Relaxed point defects in C2S3 (P21/c)

Each is one defect in a periodic cell, named by the atoms that it adds and removes. Nearby atoms may have rearranged, and its site needn't be the most stable one. Unless it was free, the lattice is the bulk crystal's, which may come from another functional.

N in place of one C atom (C31NS48, charge +1), loosely relaxed in r2SCAN+rVV10:
80
Lattice="-3.4301 -6.6752 9.8697 3.4301 -6.6752 -9.8697 8.0609 0 9.9592" pbc="T T T"
S 4.78 -6.609 -7.994
S 2.348 -5.315 -6.43
N 2.258 -6.652 -5.35
S 3.456 -7.904 -5.27
C 6.92 -6.722 -4.492
C 2.66 -8.749 -3.988
S 3.236 -3.421 -3.205
S 4.266 -6.742 -1.773
S 0.721 -11.422 -1.401
S 0.733 -4.709 -1.436
S 6.421 -4.735 -1.417
C 4.876 -5.408 -1.017
C 0.592 -10.05 -0.368
C 0.567 -3.371 -0.366
S 1.754 -8.791 -0.175
S 7.473 -8.802 -0.125
S 1.708 -2.103 -0.124
S 4.011 -4.541 0.208
C 5.17 -9.963 0.439
C 5.183 -3.295 0.409
C 0.871 -7.897 1.024
C 6.598 -7.93 1.091
C 0.785 -1.272 1.08
S 5.058 -8.608 1.496
S 1.467 -6.56 1.77
S 7.195 -6.584 1.838
S 2.517 -9.965 3.19
S 8.238 -9.95 3.281
S 8.308 -3.308 3.286
S 2.479 -3.208 3.292
S 4.686 -11.961 3.519
S -1.092 -5.28 3.472
S 4.617 -5.237 3.549
C 3.148 -11.286 3.944
C 3.089 -4.563 4.012
C 8.908 -4.629 4.023
C -1.161 -6.631 4.539
C 4.547 -6.607 4.591
S 0.016 -7.88 4.695
S 5.725 -7.856 4.749
S 5.775 -1.212 4.765
S 2.316 -12.148 5.2
S 2.256 -5.468 5.226
S 8.089 -5.485 5.321
C 3.433 -6.715 5.379
C 9.262 -6.726 5.419
C -0.817 -8.757 5.935
C 4.903 -8.735 6
C 4.937 -2.081 6.005
S 3.361 -8.076 6.432
S 9.18 -8.067 6.468
S 3.414 -1.389 6.455
S -0.154 -3.381 6.62
S 5.545 -10.055 6.743
S 5.55 -3.423 6.741
S 6.707 -6.768 8.092
S 0.831 -6.739 8.133
S 6.629 -0.089 8.2
S 2.985 -4.725 8.478
C 7.229 -12.099 8.938
C 1.441 -5.404 8.882
C 7.258 -5.423 8.881
C 2.888 -10.062 9.518
C 2.875 -3.378 9.548
S 4.059 -8.813 9.726
S 6.343 -11.205 10.133
S 6.333 -4.592 10.087
S 0.569 -4.538 10.106
C 7.506 -9.946 10.33
C 7.47 -3.319 10.323
C 3.195 -7.952 10.959
S 1.65 -8.631 11.358
S 7.381 -8.574 11.361
S 7.306 -1.977 11.391
S 3.808 -6.624 11.716
C 5.438 -4.608 13.887
C 1.175 -6.634 14.459
S 4.609 -5.48 15.134
C 5.787 -6.728 15.291
S 5.715 -8.083 16.352

N in place of one C atom (C31NS48, charge -1, atomic moments summing to 1.1 μB), loosely relaxed in r2SCAN+rVV10:
80
Lattice="-3.4301 -6.6752 9.8697 3.4301 -6.6752 -9.8697 8.0609 0 9.9592" pbc="T T T"
S 2.536 -4.582 -6.427
N 2.317 -6.931 -5.458
S 3.38 -8.153 -5.153
C 6.857 -6.776 -4.512
C 2.574 -8.887 -3.812
S 3.199 -3.359 -3.043
S 4.268 -6.773 -1.738
S 9.961 -6.698 -1.715
S 0.653 -11.4 -1.491
S 0.654 -4.753 -1.441
S 6.409 -4.744 -1.426
C 4.878 -5.434 -0.991
C 0.567 -10.042 -0.432
C 0.565 -3.385 -0.394
S 1.757 -8.807 -0.237
S 7.477 -8.791 -0.16
S 1.735 -2.129 -0.228
S 4.03 -4.57 0.251
C 5.195 -3.312 0.428
C 5.195 -9.965 0.457
C 0.901 -7.927 0.992
C 0.879 -1.208 0.969
C 6.626 -7.913 1.072
S 5.092 -8.602 1.507
S 1.478 -13.199 1.678
S 1.521 -6.601 1.751
S 7.234 -6.568 1.806
S 2.527 -9.963 3.209
S 8.298 -9.933 3.228
S 2.535 -3.276 3.152
S 8.134 -3.199 3.362
S -1.049 -5.283 3.512
S 4.701 -5.261 3.543
S 4.669 -11.967 3.566
C 3.152 -4.59 3.934
C 3.114 -11.312 3.96
C 8.99 -4.487 3.993
C -1.171 -6.637 4.573
C 4.6 -6.609 4.611
S -0.014 -7.9 4.768
S 5.76 -7.872 4.786
S 5.753 -1.217 4.793
S 8.203 -5.548 5.134
S 2.242 -12.212 5.162
S 2.297 -5.447 5.177
C 9.339 -6.864 5.268
C 3.468 -6.698 5.373
C -0.855 -8.728 6.042
C 4.899 -8.74 6.016
C 4.903 -2.117 6.011
S 3.357 -8.058 6.425
S 3.339 -1.471 6.401
S 9.123 -8.093 6.49
S 5.507 -10.075 6.771
S 5.532 -3.442 6.767
S -0.238 -3.491 6.899
S 6.547 -6.759 8.216
S 0.83 -6.748 8.173
S 2.988 -4.744 8.499
C 7.163 -12.048 8.909
C 1.448 -5.419 8.929
C 7.171 -5.42 8.947
C 2.885 -10.073 9.517
C 2.886 -3.38 9.55
S 4.044 -8.807 9.69
S 6.328 -11.184 10.154
S 0.603 -4.554 10.174
S 6.332 -4.527 10.177
C 7.503 -9.933 10.296
C 7.502 -3.269 10.334
C 3.197 -7.947 10.938
S 1.66 -8.634 11.362
S 7.411 -8.578 11.356
S 7.399 -1.883 11.356
S 3.8 -6.606 11.685
C 5.468 -4.594 13.862
C 1.134 -6.659 14.478
S 4.601 -5.452 15.097
C 5.759 -6.715 15.296
S 5.659 -8.044 16.387

N in place of one C atom (C31NS48, charge -3), loosely relaxed in r2SCAN+rVV10:
80
Lattice="-3.4301 -6.6752 9.8697 3.4301 -6.6752 -9.8697 8.0609 0 9.9592" pbc="T T T"
S 2.424 -5.255 -6.319
S 3.409 -7.955 -5.252
N 2.258 -6.651 -5.305
C 6.899 -6.743 -4.525
C 2.632 -8.706 -3.867
S 4.231 -6.77 -1.727
S 0.703 -11.399 -1.456
S 0.668 -4.719 -1.476
S 6.392 -4.764 -1.413
C 4.847 -5.432 -0.979
C 0.588 -10.051 -0.386
C 0.548 -3.367 -0.415
S 1.734 -8.768 -0.241
S 7.466 -8.771 -0.187
S 1.711 -2.109 -0.233
S 4.015 -4.569 0.284
C 5.18 -3.304 0.418
C 5.195 -9.96 0.463
C 0.868 -7.911 0.999
C 0.855 -1.275 1.027
C 6.621 -7.912 1.071
S 5.077 -8.586 1.499
S 1.45 -6.545 1.728
S 1.489 -13.313 1.807
S 7.236 -6.568 1.818
S 2.535 -9.97 3.174
S 8.263 -3.367 3.154
S 2.521 -3.245 3.215
S 8.245 -9.917 3.264
S 4.723 -11.949 3.554
S -1.032 -5.188 3.563
S 4.695 -5.248 3.569
C 3.162 -11.293 3.947
C 8.882 -4.673 3.97
C 3.142 -4.582 3.979
C -1.152 -6.589 4.561
C 4.572 -6.619 4.607
S 0.026 -7.845 4.705
S 5.732 -7.887 4.763
S 5.768 -1.23 4.76
S 2.295 -12.166 5.169
S 2.296 -5.431 5.238
S 8.077 -5.471 5.288
C 9.196 -6.759 5.398
C 3.447 -6.711 5.374
C -0.821 -8.723 5.943
C 4.881 -8.745 6.009
C 4.904 -2.09 5.996
S 3.328 -8.082 6.411
S 3.345 -1.433 6.386
S 9.138 -8.062 6.469
S -0.185 -10.05 6.706
S 5.507 -10.07 6.784
S 5.525 -3.421 6.76
S -0.124 -3.335 6.772
S 6.59 -6.757 8.156
S 0.823 -6.74 8.171
S 6.601 -0.07 8.174
S 2.983 -4.729 8.494
C 7.223 -12.088 8.932
C 1.442 -5.406 8.925
C 7.193 -5.413 8.906
C 2.862 -10.072 9.502
C 2.881 -3.373 9.554
S 4.041 -8.824 9.667
S 6.324 -4.558 10.141
S 6.388 -11.262 10.21
S 0.597 -4.544 10.173
C 7.476 -3.286 10.303
C 7.539 -9.986 10.364
C 3.213 -7.969 10.93
S 1.665 -8.631 11.36
S 7.422 -8.637 11.43
S 7.358 -1.94 11.37
S 3.844 -6.643 11.687
C 5.452 -4.566 13.9
C 1.175 -6.639 14.466
S 4.597 -5.459 15.127
C 5.774 -6.716 15.265
S 5.658 -8.109 16.274

N in place of one C atom (C31NS48, atomic moments summing to 0.7 μB), loosely relaxed in r2SCAN+rVV10:
80
Lattice="-3.4301 -6.6752 9.8697 3.4301 -6.6752 -9.8697 8.0609 0 9.9592" pbc="T T T"
S 2.528 -4.585 -6.428
N 2.341 -6.931 -5.44
S 3.397 -8.148 -5.139
C 6.856 -6.771 -4.511
C 2.582 -8.887 -3.814
S 3.198 -3.365 -3.055
S 4.265 -6.768 -1.738
S 0.64 -11.401 -1.487
S 0.655 -4.736 -1.441
S 6.404 -4.738 -1.424
C 4.874 -5.429 -0.993
C 0.56 -10.042 -0.43
C 0.569 -3.373 -0.39
S 1.747 -8.808 -0.222
S 7.481 -8.796 -0.157
S 1.744 -2.122 -0.223
S 4.021 -4.564 0.243
C 5.187 -3.307 0.426
C 5.198 -9.969 0.458
C 0.894 -7.924 1.005
C 0.871 -1.208 0.969
C 6.626 -7.919 1.072
S 5.095 -8.607 1.507
S 1.463 -13.199 1.679
S 1.51 -6.596 1.76
S 7.234 -6.574 1.802
S 2.521 -9.959 3.209
S 8.307 -9.928 3.242
S 2.541 -3.278 3.154
S 8.125 -3.206 3.368
S -1.053 -5.287 3.497
S 4.701 -5.269 3.537
S 4.663 -11.967 3.565
C 3.155 -4.594 3.931
C 3.112 -11.305 3.955
C 8.993 -4.477 3.989
C -1.167 -6.635 4.566
C 4.603 -6.614 4.608
S -0.006 -7.891 4.771
S 5.769 -7.869 4.796
S 5.75 -1.216 4.799
S 8.211 -5.562 5.117
S 2.238 -12.212 5.15
S 2.3 -5.457 5.169
C 9.36 -6.865 5.281
C 3.471 -6.705 5.372
C -0.85 -8.729 6.034
C 4.9 -8.74 6.016
C 4.896 -2.119 6.009
S 3.36 -8.06 6.429
S 3.341 -1.461 6.408
S 9.134 -8.089 6.512
S 5.504 -10.076 6.765
S 5.521 -3.446 6.757
S -0.248 -3.495 6.887
S 6.534 -0.045 8.15
S 0.842 -6.759 8.183
S 6.565 -6.756 8.227
S 2.986 -4.742 8.492
C 7.159 -12.068 8.901
C 1.454 -5.424 8.931
C 7.18 -5.412 8.952
C 2.879 -10.066 9.517
C 2.89 -3.384 9.549
S 4.046 -8.809 9.704
S 6.322 -11.191 10.135
S 0.6 -4.551 10.162
S 6.329 -4.518 10.17
C 7.494 -9.938 10.297
C 7.501 -3.265 10.335
C 3.185 -7.94 10.933
S 1.656 -8.634 11.365
S 7.406 -8.585 11.36
S 7.39 -1.88 11.356
S 3.786 -6.599 11.677
C 5.471 -4.593 13.862
C 1.135 -6.656 14.478
S 4.601 -5.457 15.087
C 5.764 -6.712 15.295
S 5.67 -8.037 16.39
